Relaxed structures from a DFT study of In on Ru's site at the coherent twin boundary on (111) in Ru (Fm-3m)

They can include metastable forms and reference structures, such as a clean host or a free molecule. Learned potentials proposed many of the starting structures, and made any amorphous part.

A guest at one site (InRu191), relaxed in r2SCAN:
192
Lattice="8.0305 -4.6364 0 0 9.2729 0 0 0 34.8831" pbc="T T T"
Ru 4.015 -2.318 0.041
Ru 6.647 -2.24 0.041
In 0 0 0.041
Ru 2.767 0 0.041
Ru 5.354 0 0.041
Ru 6.647 2.24 0.041
Ru 4.015 2.318 0.041
Ru 1.383 2.396 0.041
Ru 0 4.636 0.041
Ru 2.677 4.636 0.041
Ru 5.264 4.636 0.041
Ru 1.383 6.877 0.041
Ru 5.374 -3.102 2.22
Ru 4.006 -0.78 2.243
Ru 6.703 -0.777 2.243
Ru 2.657 1.534 2.22
Ru 5.352 1.557 2.243
Ru 1.328 3.859 2.243
Ru 4.024 3.857 2.243
Ru 0 6.205 2.22
Ru 2.678 6.193 2.243
Ru 1.387 -0.801 2.316
Ru 0 1.602 2.316
Ru 6.643 3.836 2.316
Ru 6.696 -3.866 4.413
Ru 2.682 -1.548 4.398
Ru 5.352 -1.539 4.416
Ru 1.334 0.77 4.413
Ru 4.021 0.771 4.416
Ru 6.688 0.769 4.416
Ru 0 3.096 4.398
Ru 2.678 3.097 4.416
Ru 5.349 3.088 4.398
Ru 1.343 5.405 4.416
Ru 4.009 5.407 4.416
Ru 0 7.732 4.413
Ru 4.025 -2.324 6.643
Ru 6.689 -2.317 6.643
Ru 0 0 6.637
Ru 2.679 0.002 6.643
Ru 5.354 0 6.621
Ru 1.342 2.319 6.643
Ru 4.005 2.312 6.643
Ru 6.693 2.315 6.643
Ru 0 4.648 6.643
Ru 2.677 4.636 6.621
Ru 5.351 4.639 6.643
Ru 1.338 6.951 6.643
Ru 5.354 -3.091 8.773
Ru 1.338 -0.772 8.774
Ru 4.016 -0.773 8.772
Ru 6.692 -0.772 8.772
Ru 0 1.545 8.774
Ru 2.677 1.545 8.773
Ru 5.353 1.545 8.772
Ru 1.339 3.865 8.772
Ru 4.014 3.864 8.772
Ru 6.693 3.864 8.774
Ru 0 6.182 8.773
Ru 2.677 6.181 8.772
Ru 4.013 -2.317 10.908
Ru 6.693 -2.317 10.908
Ru 0 0 10.909
Ru 2.677 -0.002 10.908
Ru 5.354 0 10.903
Ru 1.337 2.32 10.908
Ru 4.018 2.32 10.908
Ru 6.69 2.319 10.908
Ru 0 4.633 10.908
Ru 2.677 4.636 10.903
Ru 5.353 4.635 10.908
Ru 1.34 6.955 10.908
Ru 6.691 -3.863 13.131
Ru 2.676 -1.545 13.13
Ru 5.353 -1.546 13.131
Ru 1.339 0.773 13.131
Ru 4.015 0.774 13.131
Ru 6.693 0.773 13.131
Ru 0 3.09 13.13
Ru 2.678 3.09 13.131
Ru 5.354 3.091 13.13
Ru 1.337 5.409 13.131
Ru 4.016 5.41 13.131
Ru 0 7.727 13.131
Ru 5.353 -3.091 15.293
Ru 1.338 -0.772 15.295
Ru 4.016 -0.773 15.294
Ru 6.692 -0.772 15.294
Ru 0 1.545 15.295
Ru 2.677 1.546 15.293
Ru 5.354 1.545 15.294
Ru 1.339 3.864 15.294
Ru 4.015 3.864 15.294
Ru 6.693 3.864 15.295
Ru 0 6.182 15.293
Ru 2.677 6.182 15.294
Ru 4.015 -2.318 17.482
Ru 6.692 -2.318 17.482
Ru 0 0 17.482
Ru 2.677 0 17.482
Ru 5.354 0 17.482
Ru 1.338 2.318 17.482
Ru 4.015 2.318 17.482
Ru 6.692 2.318 17.482
Ru 0 4.636 17.482
Ru 2.677 4.636 17.482
Ru 5.354 4.636 17.482
Ru 1.338 6.955 17.482
Ru 6.693 -3.864 19.67
Ru 2.677 -1.546 19.672
Ru 5.354 -1.545 19.671
Ru 1.338 0.772 19.67
Ru 4.016 0.773 19.671
Ru 6.692 0.772 19.671
Ru 0 3.091 19.672
Ru 2.677 3.091 19.671
Ru 5.353 3.091 19.672
Ru 1.339 5.409 19.671
Ru 4.015 5.409 19.671
Ru 0 7.728 19.67
Ru 5.354 -3.091 21.834
Ru 1.339 -0.773 21.834
Ru 4.015 -0.774 21.834
Ru 6.693 -0.773 21.834
Ru 0 1.546 21.834
Ru 2.676 1.545 21.834
Ru 5.353 1.546 21.834
Ru 1.337 3.864 21.834
Ru 4.016 3.863 21.834
Ru 6.691 3.863 21.834
Ru 0 6.182 21.834
Ru 2.678 6.183 21.834
Ru 4.018 -2.32 24.057
Ru 6.69 -2.319 24.057
Ru 0 0 24.056
Ru 2.677 0.002 24.057
Ru 5.354 0 24.061
Ru 1.34 2.318 24.057
Ru 4.013 2.317 24.057
Ru 6.693 2.317 24.057
Ru 0 4.64 24.057
Ru 2.677 4.636 24.061
Ru 5.353 4.638 24.057
Ru 1.337 6.953 24.057
Ru 6.693 -3.864 26.191
Ru 2.677 -1.545 26.192
Ru 5.353 -1.545 26.192
Ru 1.338 0.772 26.191
Ru 4.016 0.773 26.192
Ru 6.692 0.772 26.192
Ru 0 3.091 26.192
Ru 2.677 3.092 26.192
Ru 5.354 3.091 26.192
Ru 1.339 5.408 26.192
Ru 4.014 5.409 26.192
Ru 0 7.728 26.191
Ru 4.005 -2.312 28.322
Ru 6.693 -2.315 28.322
Ru 0 0 28.328
Ru 2.679 -0.002 28.322
Ru 5.354 0 28.344
Ru 1.338 2.321 28.322
Ru 4.025 2.324 28.322
Ru 6.689 2.317 28.322
Ru 0 4.625 28.322
Ru 2.677 4.636 28.344
Ru 5.351 4.634 28.322
Ru 1.342 6.954 28.322
Ru 4.021 -0.771 30.548
Ru 6.688 -0.769 30.548
Ru 5.352 1.539 30.548
Ru 1.343 3.868 30.548
Ru 4.009 3.866 30.548
Ru 2.678 6.176 30.548
Ru 5.349 -3.088 30.567
Ru 1.334 -0.77 30.551
Ru 0 1.541 30.551
Ru 2.682 1.548 30.567
Ru 6.696 3.866 30.551
Ru 0 6.177 30.567
Ru 6.643 -3.836 32.648
Ru 1.387 0.801 32.648
Ru 0 7.671 32.648
Ru 5.352 -1.557 32.722
Ru 2.657 -1.534 32.745
Ru 4.006 0.78 32.722
Ru 6.703 0.777 32.722
Ru 0 3.068 32.745
Ru 2.678 3.08 32.722
Ru 5.374 3.102 32.745
Ru 1.328 5.413 32.722
Ru 4.024 5.416 32.722
